Relaxed point defects in VMg2Cu3O6 (C2/m)

Each is one defect in a periodic cell, named by the atoms that it adds and removes. Nearby atoms may have rearranged, and its site needn't be the most stable one. Unless it was free, the lattice is the bulk crystal's, which may come from another functional.

One O vacancy (Cu24Mg16O47V8, charge +2), relaxed in r2SCAN+rVV10:
95
Lattice="-10.304 0 0.0044 1.7194 8.9143 -5.6719 1.7194 -8.9143 -5.6719" pbc="T T T"
O -2.467 -1.306 -10.366
O -0.236 0.009 -10.354
O 2.656 -1.4 -10.294
O -5.272 0.04 -10.342
O 2.602 1.363 -10.305
Cu -2.561 -4.401 -8.52
Cu -5.135 -3.019 -8.503
Cu 0.006 -3.023 -8.511
Cu -7.677 -1.467 -8.477
Cu -2.528 -1.4 -8.546
Cu -5.2 0.033 -8.521
Cu -0.125 0.067 -8.528
Cu -7.72 1.416 -8.491
Cu -5.071 2.961 -8.505
Cu 0.023 3.043 -8.535
Cu -2.554 4.419 -8.519
Cu -2.161 1.974 -8.381
O -5.182 -5.912 -6.66
O -0.086 -5.839 -6.677
O -7.598 -4.487 -6.674
O -2.416 -4.365 -6.723
O -5.226 -3.114 -6.694
O -0.038 -3.066 -6.697
O -7.772 -1.404 -6.668
O -2.622 -1.38 -6.728
O -5.04 0.005 -6.71
O 0.127 0.008 -6.718
O -7.774 1.375 -6.682
O -2.641 1.375 -6.695
O -5.206 3.073 -6.694
O -0.056 3.06 -6.712
O -2.449 4.417 -6.698
O -7.605 4.451 -6.687
O -0.048 5.821 -6.682
O -5.201 5.872 -6.667
Mg -6.165 -7.407 -5.803
Mg -3.385 -5.808 -5.82
Mg -0.884 -7.419 -5.653
V -6.035 -4.427 -5.663
V -0.83 -4.408 -5.677
Mg -8.579 -2.967 -5.655
Mg -3.425 -2.948 -5.671
Mg -6.003 -1.472 -5.653
Mg -0.859 -1.468 -5.676
V -3.425 0.02 -5.748
V 1.719 -0.007 -5.675
Mg -8.581 2.956 -5.67
V -6.02 4.429 -5.687
V -0.837 4.434 -5.661
V 1.676 8.899 -5.68
Mg 1.684 -5.951 -5.628
Mg -6.007 1.472 -5.644
Mg -0.848 1.468 -5.636
Mg -3.437 2.956 -5.618
Mg -8.568 5.929 -5.647
Mg -3.443 5.852 -5.644
Mg -6.028 7.432 -5.635
Mg -0.808 7.379 -5.602
O -1.711 -5.852 -4.674
O -4.386 -4.49 -4.659
O -4.236 -1.4 -4.704
O 0.927 1.378 -4.656
O -1.671 5.834 -4.653
O -6.788 -5.888 -4.647
O 0.736 -4.449 -4.637
O -6.788 -3.105 -4.613
O -1.639 -3.071 -4.637
O 0.918 -1.383 -4.649
O -6.999 -0.004 -4.616
O -1.855 -0.013 -4.646
O -4.237 1.362 -4.632
O -6.803 3.083 -4.633
O -1.641 3.063 -4.637
O -4.424 4.436 -4.643
O 0.734 4.438 -4.64
O -6.797 5.846 -4.64
Cu -4.206 -1.46 -2.91
Cu 0.782 1.462 -2.858
Cu 0.848 -4.418 -2.827
Cu -6.907 -3.02 -2.806
Cu -1.703 -2.987 -2.823
Cu 0.838 -1.464 -2.835
Cu -1.754 -0.038 -2.826
Cu -6.843 0.075 -2.797
Cu -4.384 1.393 -2.812
Cu -6.865 2.984 -2.817
Cu -1.707 3.005 -2.819
Cu 0.855 4.402 -2.825
O -4.276 -1.538 -1.101
O -9.523 -1.376 -1.017
O -1.661 -0.032 -0.999
O -9.623 1.391 -1.05
O -4.443 1.385 -0.96
O -6.739 0.065 -0.947
V -5.05 -0.219 -0.255

One V vacancy (Cu24Mg16O48V7, charge -5), loosely relaxed in r2SCAN+rVV10:
95
Lattice="-10.304 0 0.0044 1.7194 8.9143 -5.6719 1.7194 -8.9143 -5.6719" pbc="T T T"
O -2.502 -1.414 -10.34
O -0.141 -0.001 -10.32
O -2.503 1.413 -10.34
O 2.477 -1.694 -10.196
O -4.999 -0.001 -10.178
O 2.476 1.692 -10.195
Cu 2.581 -4.449 -8.512
Cu -5.18 -2.972 -8.479
Cu 0.032 -2.992 -8.526
Cu -7.723 -1.556 -8.468
Cu -2.653 -1.435 -8.532
Cu 0.025 0.001 -8.526
Cu -2.653 1.434 -8.532
Cu -7.73 1.556 -8.466
Cu -5.178 2.975 -8.478
Cu 0.036 2.99 -8.524
Cu -5.156 -0.002 -8.45
O -5.193 -5.804 -6.677
O -0.086 -5.774 -6.736
O -7.598 -4.405 -6.679
O -2.475 -4.438 -6.7
O -5.205 -3.024 -6.659
O -0.04 -3.035 -6.713
O -7.76 -1.372 -6.665
O -2.656 -1.388 -6.716
O 0.119 0 -6.72
O -7.762 1.372 -6.663
O -2.656 1.388 -6.716
O -5.205 3.025 -6.658
O -0.041 3.035 -6.712
O -7.598 4.405 -6.678
O -2.476 4.437 -6.699
O -5.194 5.804 -6.676
O -0.085 5.774 -6.736
O -5.048 0 -6.636
Mg -6.099 -7.488 -5.655
Mg -0.764 -7.489 -5.69
Mg 1.72 -6.02 -5.674
Mg -3.431 -5.931 -5.672
V -6.027 -4.481 -5.69
V -0.836 -4.482 -5.656
Mg -3.431 -2.974 -5.673
Mg 1.721 -2.949 -5.674
Mg -0.86 -1.487 -5.728
V -8.583 -0.002 -5.67
V -3.432 0 -5.671
Mg -0.861 1.486 -5.727
Mg -8.583 2.949 -5.668
Mg -3.431 2.974 -5.672
V -6.028 4.481 -5.689
V -0.836 4.481 -5.656
Mg -3.432 5.93 -5.673
Mg 1.721 6.021 -5.675
Mg -6.098 7.487 -5.655
Mg -0.764 7.487 -5.689
Mg -6.003 -1.487 -5.616
Mg -6.003 1.487 -5.617
O -1.668 -5.803 -4.667
O 0.736 -4.406 -4.667
O -1.657 -3.026 -4.687
O 0.898 -1.372 -4.679
O -1.814 -0.001 -4.708
O 0.898 1.37 -4.68
O -1.658 3.025 -4.688
O 0.736 4.405 -4.667
O -1.669 5.802 -4.668
O -6.778 -5.774 -4.609
O -4.386 -4.437 -4.645
O -6.821 -3.036 -4.63
O -4.207 -1.388 -4.628
O -6.981 0.001 -4.623
O -4.208 1.387 -4.628
O -6.821 3.035 -4.631
O -4.387 4.437 -4.646
O -6.777 5.773 -4.61
Cu -1.683 -2.973 -2.867
Cu 0.864 -1.552 -2.876
Cu -1.707 -0.001 -2.894
Cu 0.86 1.549 -2.877
Cu -1.682 2.972 -2.868
Cu -4.291 -4.457 -2.837
Cu 0.861 -4.461 -2.839
Cu -6.897 -2.99 -2.818
Cu -4.21 -1.433 -2.811
Cu -6.89 0.001 -2.817
Cu -4.211 1.434 -2.812
Cu -6.892 2.991 -2.819
Cu -4.291 4.457 -2.838
O -1.861 -0.002 -1.165
O -9.338 -1.693 -1.149
O -9.34 1.692 -1.148
O -4.36 -1.414 -1.003
O -6.721 0 -1.024
O -4.36 1.414 -1.004
V -5.152 0 0.001

One V vacancy (Cu24Mg16O48V7, charge -4, atomic moments summing to 0.9 μB), relaxed in r2SCAN+rVV10:
95
Lattice="-10.304 0 0.0044 1.7194 8.9143 -5.6719 1.7194 -8.9143 -5.6719" pbc="T T T"
O -2.502 -1.411 -10.336
O -0.14 0 -10.32
O -2.502 1.41 -10.336
O 2.487 -1.674 -10.206
O -5.008 -0.002 -10.179
O 2.482 1.678 -10.202
Cu -5.173 -2.983 -8.478
Cu 0.024 -2.995 -8.524
Cu -7.719 -1.525 -8.478
Cu -2.642 -1.442 -8.529
Cu 0.019 0 -8.524
Cu -2.642 1.439 -8.528
Cu -7.725 1.526 -8.475
Cu -5.172 2.985 -8.477
Cu 0.027 2.994 -8.522
Cu -5.148 -0.003 -8.449
O -5.198 -5.811 -6.678
O -0.084 -5.778 -6.735
O -7.599 -4.412 -6.681
O -2.472 -4.441 -6.699
O -5.206 -3.031 -6.66
O -0.041 -3.039 -6.712
O -7.763 -1.372 -6.673
O -2.656 -1.386 -6.714
O 0.123 0 -6.718
O -7.763 1.373 -6.67
O -2.656 1.386 -6.713
O -5.205 3.03 -6.659
O -0.041 3.039 -6.71
O -7.598 4.41 -6.681
O -2.471 4.44 -6.699
O -5.198 5.809 -6.678
O -0.083 5.778 -6.736
O -5.05 0 -6.636
Mg -0.774 -7.485 -5.694
Mg 1.719 -6.01 -5.673
Mg -3.431 -5.934 -5.672
V -6.024 -4.483 -5.685
V -0.839 -4.483 -5.661
Mg -3.432 -2.975 -5.673
Mg 1.721 -2.952 -5.675
Mg -0.86 -1.488 -5.724
V -3.432 0 -5.671
V 1.721 -0.001 -5.675
Mg -0.859 1.488 -5.723
Mg -8.583 2.951 -5.668
Mg -3.431 2.974 -5.672
V -6.024 4.482 -5.684
V -0.838 4.483 -5.661
Mg -3.431 5.933 -5.672
Mg 1.722 6.01 -5.677
Mg -6.088 7.485 -5.651
Mg -0.774 7.486 -5.695
Mg -6.089 -7.487 -5.648
Mg -6.004 -1.489 -5.621
Mg -6.004 1.488 -5.621
O -1.665 -5.808 -4.665
O 0.736 -4.411 -4.665
O -1.658 -3.031 -4.686
O 0.9 -1.373 -4.674
O -1.812 -0.001 -4.707
O 0.9 1.371 -4.672
O -1.657 3.031 -4.686
O 0.737 4.412 -4.664
O -1.664 5.809 -4.666
O -6.78 -5.778 -4.61
O -4.392 -4.44 -4.647
O -6.822 -3.041 -4.633
O -4.208 -1.387 -4.63
O -6.985 0 -4.626
O -4.207 1.386 -4.63
O -6.821 3.039 -4.632
O -4.391 4.44 -4.646
O -6.779 5.777 -4.61
Cu -1.691 -2.985 -2.868
Cu 0.861 -1.524 -2.869
Cu -1.715 0 -2.895
Cu 0.857 1.521 -2.866
Cu -1.69 2.983 -2.868
Cu -4.291 -4.458 -2.837
Cu 0.862 -4.461 -2.839
Cu -6.889 -2.994 -2.82
Cu -4.221 -1.439 -2.815
Cu -6.883 0.001 -2.82
Cu -4.222 1.441 -2.815
Cu -6.886 2.994 -2.819
Cu -9.442 4.463 -2.835
Cu -4.291 4.457 -2.837
O -1.853 0 -1.164
O -9.344 -1.678 -1.142
O -9.349 1.673 -1.138
O -4.36 -1.411 -1.007
O -6.722 0 -1.024
O -4.36 1.411 -1.007
V -5.151 0 0.001

One interstitial Cu atom (Cu25Mg16O48V8, charge +1), relaxed in r2SCAN+rVV10:
97
Lattice="-10.304 0 0.0044 1.7194 8.9143 -5.6719 1.7194 -8.9143 -5.6719" pbc="T T T"
O 2.625 -1.381 -10.358
O -0.114 -0.023 -10.364
O -2.527 -1.375 -10.315
O -5.272 -0.002 -10.344
O -2.515 1.389 -10.339
O 2.649 1.39 -10.332
Cu 0.02 -0.016 -8.554
Cu -5.164 -3.003 -8.521
Cu 0.049 -2.999 -8.537
Cu 2.538 -1.46 -8.542
Cu -2.619 -1.42 -8.501
Cu -5.16 0.001 -8.537
Cu -7.698 1.45 -8.518
Cu -2.578 1.474 -8.535
Cu 0.009 2.945 -8.525
Cu -5.151 2.99 -8.501
Cu -7.683 4.419 -8.519
O -5.216 -5.841 -6.702
O -0.054 -5.845 -6.717
O -7.607 -4.47 -6.698
O -2.45 -4.469 -6.707
O -5.235 -3.071 -6.713
O -0.053 -3.086 -6.723
O -7.798 -1.39 -6.72
O -2.641 -1.386 -6.673
O -5.041 0.014 -6.724
O 0.135 0.018 -6.742
O -7.779 1.387 -6.708
O -2.646 1.406 -6.723
O -5.199 3.056 -6.687
O -0.052 3.059 -6.714
O -7.589 4.448 -6.703
O -2.443 4.465 -6.709
O -5.211 5.836 -6.702
O -0.015 5.803 -6.706
Mg -0.82 -1.476 -5.767
V -3.474 0.064 -5.774
Mg -0.859 7.43 -5.777
Mg -6.013 -7.432 -5.688
Mg -0.857 -7.436 -5.665
Mg -8.574 -5.956 -5.674
Mg -3.435 -5.945 -5.684
V -6.02 -4.473 -5.67
V -0.839 -4.488 -5.714
Mg -3.464 -3 -5.745
Mg 1.719 -2.979 -5.69
Mg -6.034 -1.502 -5.697
V 1.719 0.001 -5.695
Mg -6.027 1.497 -5.667
Mg -0.837 1.494 -5.703
Mg -3.428 2.996 -5.674
Mg 1.722 2.971 -5.69
V -6.007 4.462 -5.674
V -0.858 4.465 -5.681
Mg -8.576 5.933 -5.661
Mg -3.438 5.947 -5.659
Mg -6.01 7.431 -5.692
O -1.651 -5.849 -4.664
O -4.414 -4.453 -4.667
O 0.739 -4.466 -4.662
O -6.821 -3.079 -4.657
O -1.648 -3.069 -4.658
O -4.286 -1.4 -4.656
O 0.918 -1.383 -4.68
O -6.986 -0.003 -4.673
O -1.787 0.039 -4.669
O -4.21 1.354 -4.653
O 0.936 1.38 -4.669
O -6.804 3.074 -4.65
O -1.653 3.065 -4.67
O 0.744 4.44 -4.654
O -4.405 4.457 -4.654
O -6.8 5.843 -4.657
O -1.635 5.855 -4.682
O -6.8 -5.845 -4.642
Cu -2.516 -1.553 -3.595
Cu -4.289 -4.443 -2.851
Cu 0.835 -1.453 -2.863
Cu -6.906 0.014 -2.853
Cu -9.416 1.467 -2.851
Cu -1.69 3.017 -2.858
Cu -1.449 -3.4 -2.815
Cu -6.87 -3.01 -2.844
Cu -4.697 -1.426 -2.836
Cu -1.543 0.395 -2.843
Cu -4.293 1.446 -2.842
Cu -6.874 2.999 -2.84
Cu -4.285 4.444 -2.846
Cu 0.857 4.435 -2.843
O -9.513 -1.393 -1.043
O -4.405 -1.398 -1.033
O -6.755 0.004 -1.041
O -1.581 0.051 -1.045
O -9.495 1.394 -1.038
O -4.353 1.388 -1.032
V -5.16 0.004 -0.009
V 0 -0.015 -0.023

One interstitial Mg atom (Cu24Mg17O48V8, charge +2), relaxed in r2SCAN+rVV10:
97
Lattice="-10.304 0 0.0044 1.7194 8.9143 -5.6719 1.7194 -8.9143 -5.6719" pbc="T T T"
V -6.842 -0.001 -11.308
O -0.119 -0.001 -10.41
O -2.474 -1.382 -10.349
O 2.638 -1.385 -10.339
O -5.254 -0.001 -10.286
O -2.475 1.38 -10.348
O 2.638 1.383 -10.338
Cu 0.017 -2.989 -8.556
Cu 0.007 -0.001 -8.577
Cu 0.017 2.987 -8.556
Cu -2.542 -4.159 -8.513
Cu -5.141 -2.984 -8.469
Cu 2.581 -1.453 -8.522
Cu -2.57 -1.438 -8.511
Cu -5.122 -0.001 -8.461
Cu -2.572 1.437 -8.51
Cu 2.58 1.451 -8.522
Cu -5.141 2.982 -8.469
Cu -2.541 4.155 -8.512
O -5.22 -5.848 -6.687
O -0.042 -5.825 -6.723
O -7.585 -4.459 -6.699
O -2.45 -4.412 -6.71
O -0.049 -3.072 -6.735
O -7.764 -1.388 -6.701
O -2.654 -1.38 -6.675
O 0.132 0 -6.749
O -7.764 1.387 -6.7
O -2.654 1.379 -6.674
O -0.049 3.07 -6.735
O -2.45 4.411 -6.71
O -7.585 4.458 -6.699
O -5.221 5.847 -6.687
O -0.041 5.824 -6.724
O -5.193 -3.05 -6.643
O -5.007 0 -6.63
O -5.193 3.049 -6.643
Mg -6.01 -7.422 -5.66
Mg -0.85 -7.428 -5.749
Mg -8.576 -5.948 -5.673
Mg -3.413 -5.938 -5.73
V -6.022 -4.459 -5.674
V -0.826 -4.453 -5.683
Mg 1.725 -2.963 -5.686
Mg -0.838 -1.49 -5.694
V -3.403 0 -5.674
V 1.718 -0.001 -5.731
Mg -0.839 1.488 -5.694
Mg -8.579 2.963 -5.682
V -6.022 4.459 -5.674
V -0.826 4.451 -5.683
Mg -8.575 5.947 -5.674
Mg -3.413 5.938 -5.731
Mg -6.01 7.421 -5.66
Mg -0.85 7.427 -5.749
Mg -3.423 -2.974 -5.623
Mg -6.002 -1.479 -5.612
Mg -6.002 1.479 -5.612
Mg -3.423 2.973 -5.624
O -1.652 -5.863 -4.707
O 0.746 -4.455 -4.662
O -1.625 -3.071 -4.663
O 0.931 -1.378 -4.667
O 0.931 1.376 -4.667
O -1.625 3.069 -4.663
O 0.746 4.453 -4.661
O -1.652 5.861 -4.707
O -6.798 -5.836 -4.618
O -4.395 -4.494 -4.64
O -6.809 -3.086 -4.628
O -7.003 0 -4.639
O -1.798 -0.001 -4.641
O -6.809 3.085 -4.629
O -4.396 4.494 -4.642
O -6.798 5.835 -4.618
O -4.207 -1.342 -4.474
O -4.208 1.341 -4.472
Cu -1.666 -3.041 -2.856
Cu -4.499 -2.431 -2.87
Cu -1.404 -0.001 -2.87
Cu -4.499 2.43 -2.868
Cu -1.667 3.041 -2.856
Cu -9.435 -4.458 -2.843
Cu -6.965 -3.052 -2.826
Cu -9.412 -1.446 -2.841
Cu -7.034 0 -2.828
Mg -4.06 -0.001 -2.796
Cu -9.413 1.445 -2.841
Cu -6.963 3.052 -2.826
Cu -9.435 4.456 -2.843
O -4.34 -1.353 -1.218
O -4.34 1.352 -1.216
O -1.574 -0.001 -1.061
O -9.492 -1.379 -1.021
O -6.752 0 -1.039
O -9.492 1.378 -1.021
V -5.184 0 0.001

One interstitial V atom (Cu24Mg16O48V9, charge +5), loosely relaxed in r2SCAN+rVV10:
97
Lattice="-10.304 0 0.0044 1.7194 8.9143 -5.6719 1.7194 -8.9143 -5.6719" pbc="T T T"
O 2.65 1.378 -10.364
O -2.507 -1.376 -10.341
O 2.657 -1.37 -10.322
O -5.256 0.004 -10.343
O -0.105 -0.027 -10.348
O -2.483 1.37 -10.3
Cu -2.805 -1.445 -8.564
Cu 0.099 0.096 -8.569
Cu -7.642 1.527 -8.562
Cu -7.722 -4.462 -8.477
Cu -2.531 -4.369 -8.457
Cu 0.101 -3.152 -8.549
Cu -5.169 -2.986 -8.473
Cu 2.511 -1.447 -8.498
Cu -5.185 0.019 -8.538
Cu -2.575 1.379 -8.479
Cu -5.165 3.002 -8.463
Cu 0.034 2.974 -8.51
Cu -7.725 4.415 -8.493
Cu -2.609 4.411 -8.491
O -0.011 -5.939 -6.731
O -5.202 -5.821 -6.673
O -7.604 -4.488 -6.665
O 0.011 -3.165 -6.723
O -5.258 -3.051 -6.658
O -2.78 -1.405 -6.733
O -5.181 0.028 -6.716
O 0.151 0.08 -6.742
O -7.735 1.483 -6.747
O -0.029 3.07 -6.701
O -2.441 4.432 -6.691
O -7.571 4.469 -6.684
O -5.199 5.831 -6.681
O -0.032 5.825 -6.676
O -2.404 -4.375 -6.618
O -7.885 -1.381 -6.646
O -2.619 1.301 -6.642
O -5.192 3.062 -6.647
Mg -0.891 -1.503 -6.443
V -8.491 0.178 -5.852
V -0.763 -4.639 -5.812
V -3.657 0.007 -5.841
Mg -5.985 -7.436 -5.667
V -6.007 -4.492 -5.667
Mg -0.825 1.499 -5.682
V -0.849 4.452 -5.662
Mg -8.568 5.941 -5.657
Mg -3.421 5.935 -5.676
Mg -5.993 7.432 -5.669
Mg -0.851 7.416 -5.696
V -8.559 8.891 -5.669
V -3.442 8.898 -5.675
Mg -0.861 -7.5 -5.644
Mg -8.519 -5.988 -5.644
Mg -3.424 -5.938 -5.635
Mg -8.585 -3.025 -5.642
Mg -3.495 -2.954 -5.637
Mg -6.089 -1.526 -5.607
Mg -6.009 1.566 -5.574
Mg -8.58 3.045 -5.632
Mg -3.422 2.974 -5.643
V -5.991 4.489 -5.619
O -4.239 -1.316 -4.652
O -7.054 0.012 -4.663
O 0.965 1.337 -4.672
O -1.64 3.022 -4.663
O -1.655 5.823 -4.676
O -6.776 -5.842 -4.603
O -1.612 -5.801 -4.647
O 0.676 -4.483 -4.641
O -4.402 -4.442 -4.624
O -6.854 -3.078 -4.612
O -4.193 1.329 -4.632
O -6.826 3.093 -4.612
O -4.41 4.457 -4.601
O 0.718 4.464 -4.618
O -6.788 5.849 -4.613
O -1.647 -2.816 -4.516
O 0.723 -1.498 -4.511
O -1.638 -0.12 -4.531
V -0.842 -1.46 -3.718
Cu -6.87 0.06 -2.853
Cu -1.66 3.024 -2.869
Cu -2.012 -3.416 -2.771
Cu -6.832 -3.069 -2.812
Cu -4.315 -1.406 -2.843
Cu -1.996 0.513 -2.762
Cu -9.389 1.441 -2.849
Cu -4.329 1.446 -2.822
Cu -6.87 3.024 -2.807
Cu -8.842 -1.53 -2.748
O -1.583 -0.032 -1.065
O -9.49 -1.405 -1.038
O -4.353 -1.377 -1.039
O -6.726 0.015 -1.049
O -9.487 1.36 -1.043
O -4.338 1.427 -1.013

One interstitial V atom (Cu24Mg16O48V9, charge +4, atomic moments summing to 0.9 μB), loosely relaxed in r2SCAN+rVV10:
97
Lattice="-10.304 0 0.0044 1.7194 8.9143 -5.6719 1.7194 -8.9143 -5.6719" pbc="T T T"
O -2.512 -1.371 -10.333
O 2.657 -1.372 -10.291
O -5.26 0.024 -10.306
O -0.112 -0.01 -10.327
O -2.484 1.378 -10.304
O 2.651 1.398 -10.318
Cu 0.18 -3.315 -8.565
Cu -2.969 -1.43 -8.586
Cu 0.194 0.263 -8.578
Cu -7.706 -4.491 -8.468
Cu -2.553 -4.407 -8.48
Cu -5.181 -3.008 -8.464
Cu 2.555 -1.453 -8.479
Cu -5.217 0.06 -8.505
Cu -2.576 1.408 -8.491
Cu -7.629 1.527 -8.517
Cu -5.159 2.992 -8.451
Cu 0.038 2.998 -8.509
Cu -2.577 4.434 -8.489
Cu 2.554 4.439 -8.493
Mg -0.886 -1.503 -6.981
O -0.021 -5.932 -6.717
O -5.209 -5.82 -6.665
O -7.604 -4.49 -6.655
O -2.416 -4.405 -6.655
O 0.016 -3.169 -6.74
O -5.253 -3.05 -6.651
O -2.783 -1.399 -6.75
O -5.163 0.037 -6.685
O 0.164 0.085 -6.746
O -2.63 1.326 -6.664
O -7.733 1.468 -6.705
O -0.028 3.067 -6.699
O -2.44 4.435 -6.685
O -7.584 4.471 -6.676
O -5.21 5.845 -6.673
O -7.848 -1.377 -6.647
O -5.198 3.061 -6.638
O -0.033 5.825 -6.642
V -0.787 -4.623 -5.801
V -3.622 0.019 -5.806
V -8.485 0.147 -5.801
Mg -5.993 -7.431 -5.652
Mg -8.583 -3.012 -5.65
Mg -3.478 -2.962 -5.657
Mg -0.836 1.485 -5.684
V -0.851 4.438 -5.67
Mg -3.426 5.94 -5.658
V -8.573 8.895 -5.657
Mg -0.858 -7.48 -5.623
Mg -8.531 -5.978 -5.619
Mg -3.433 -5.937 -5.641
V -6.01 -4.485 -5.643
Mg -6.065 -1.52 -5.597
Mg -8.581 3.031 -5.614
Mg -3.422 2.98 -5.64
V -5.999 4.491 -5.647
Mg -8.574 5.941 -5.622
Mg -5.999 7.444 -5.641
Mg -0.851 7.415 -5.646
Mg -6.005 1.562 -5.55
O 0.95 1.336 -4.655
O -1.637 3.021 -4.655
O -1.662 5.816 -4.673
O -6.776 -5.837 -4.59
O -1.624 -5.804 -4.648
O 0.674 -4.469 -4.641
O -4.398 -4.44 -4.624
O -6.845 -3.077 -4.608
O -1.689 -2.977 -4.567
O 0.863 -1.458 -4.559
O -4.222 -1.327 -4.643
O -7.037 0.012 -4.637
O -1.746 -0.042 -4.572
O -4.187 1.344 -4.623
O -6.826 3.098 -4.604
O -4.41 4.458 -4.618
O 0.722 4.452 -4.606
O -6.787 5.843 -4.601
V -0.845 -1.493 -4.092
Cu -1.656 2.927 -2.858
Cu -1.905 -3.31 -2.755
Cu -6.87 -3.019 -2.806
Cu -4.285 -1.425 -2.829
Cu -6.894 0.014 -2.828
Cu -9.419 1.435 -2.83
Cu -4.266 1.445 -2.814
Cu -6.88 3.044 -2.8
Cu -9.053 -1.468 -2.727
Cu -1.909 0.291 -2.735
O -9.479 -1.392 -0.969
O -4.347 -1.374 -1.02
O -6.737 0.018 -1.028
O -1.594 -0.002 -0.981
O -9.497 1.367 -1.018
O -4.337 1.422 -1.008
V -5.155 -0.009 -0.009

O in place of one Cu atom (Cu23Mg16O49V8, charge -1), loosely relaxed in r2SCAN+rVV10:
96
Lattice="-10.304 0 0.0044 1.7194 8.9143 -5.6719 1.7194 -8.9143 -5.6719" pbc="T T T"
V 3.436 0.007 -11.335
O -2.501 -1.4 -10.329
O 2.642 -1.391 -10.325
O -5.268 0.002 -10.31
O -0.11 0.006 -10.327
O -2.509 1.388 -10.318
O 2.631 1.385 -10.334
Cu -2.498 -4.452 -8.479
Cu -5.203 -3.033 -8.466
Cu -0.078 -3.01 -8.518
Cu -2.553 -1.461 -8.517
Cu -7.695 -1.437 -8.504
Cu -5.181 -0.006 -8.493
Cu 0.014 0.022 -8.513
Cu -7.711 1.378 -8.512
Cu -2.506 1.448 -8.504
Cu -0.075 2.962 -8.513
Cu -5.508 3.108 -8.46
O -7.198 4.477 -8.112
O -0.097 -5.871 -6.71
O -5.253 -5.849 -6.656
O -7.61 -4.457 -6.709
O -2.471 -4.455 -6.684
O -5.253 -3.064 -6.653
O -0.097 -3.042 -6.712
O -7.785 -1.38 -6.689
O -2.659 -1.372 -6.708
O -5.041 0.006 -6.681
O 0.127 0.007 -6.698
O -7.776 1.381 -6.694
O -2.622 1.386 -6.695
O -0.046 3.064 -6.7
O -7.49 4.461 -6.685
O -2.424 4.456 -6.707
O -0.044 5.849 -6.698
O -5.219 3.098 -6.63
O -5.222 5.816 -6.632
V -3.442 -8.905 -5.664
Mg -0.871 -7.429 -5.698
Mg -3.456 -5.923 -5.721
Mg 1.684 -5.944 -5.738
Mg -3.454 -2.99 -5.713
Mg 1.683 -2.969 -5.746
Mg -0.872 -1.486 -5.701
V -3.442 -0.008 -5.669
V 1.715 -0.006 -5.656
Mg -6.013 1.494 -5.654
Mg -0.849 1.483 -5.673
Mg -8.572 2.957 -5.706
Mg -3.405 2.962 -5.706
V -0.838 4.458 -5.663
Mg -8.572 5.959 -5.694
Mg -3.406 5.952 -5.713
Mg -6.012 7.422 -5.655
Mg -0.849 7.433 -5.673
Mg -6.021 -7.418 -5.647
V -6.072 -4.453 -5.559
Mg -6.021 -1.492 -5.644
V -0.825 -4.458 -5.544
V -5.899 4.461 -5.516
O 0.695 -4.455 -4.76
O -1.695 -5.862 -4.652
O -1.693 -3.052 -4.651
O 0.911 -1.386 -4.662
O -1.83 -0.006 -4.658
O -4.221 1.398 -4.656
O 0.924 1.393 -4.655
O -1.631 3.075 -4.652
O 0.794 4.455 -4.688
O -1.632 5.839 -4.654
O -6.872 -5.84 -4.61
O -4.432 -4.46 -4.64
O -6.87 -3.078 -4.607
O -4.228 -1.387 -4.646
O -6.987 0 -4.634
O -6.837 3.072 -4.614
O -4.281 4.458 -4.619
O -6.833 5.847 -4.609
Cu -9.39 4.449 -2.859
Cu -4.254 -4.473 -2.843
Cu -7.276 -3.127 -2.793
Cu -1.777 -2.962 -2.839
Cu -4.222 -1.433 -2.832
Cu 0.854 -1.392 -2.844
Cu -6.895 0.014 -2.818
Cu -1.71 -0.025 -2.843
Cu -9.413 1.451 -2.834
Cu -4.272 1.452 -2.844
Cu -6.932 3.035 -2.799
Cu -1.792 3.011 -2.844
O -9.498 -1.384 -1.021
O -4.34 -1.385 -1.023
O -6.761 -0.005 -1.006
O -1.594 -0.007 -1.028
O -9.507 1.381 -1.02
O -4.376 1.372 -1.035
